Relaxed crystal structures

SrMo5O8 (P21/c), relaxed in r2SCAN:
{"group": "P2_1/c", "cell": {"a": 7.542, "b": 9.186, "c": 9.983, "beta": 109.29}, "sites": [["Sr", "4e", 0.2452, 0.0035, 0.4622], ["Mo", "4e", 0.11, 0.6126, 0.4834], ["Mo", "4e", 0.1213, 0.1154, 0.8194], ["Mo", "4e", 0.3137, 0.6319, 0.3008], ["Mo", "4e", 0.324, 0.1261, 0.1125], ["Mo", "4e", 0.4978, 0.6218, 0.5866], ["O", "4e", 0.0987, 0.2433, 0.9798], ["O", "4e", 0.1028, 0.7411, 0.8277], ["O", "4e", 0.1061, 0.5063, 0.161], ["O", "4e", 0.1147, 0.0018, 0.168], ["O", "4e", 0.2986, 0.2488, 0.2823], ["O", "4e", 0.2984, 0.7502, 0.1193], ["O", "4e", 0.4912, -0.0006, 0.7365], ["O", "4e", 0.4951, 0.2241, 0.563]]}
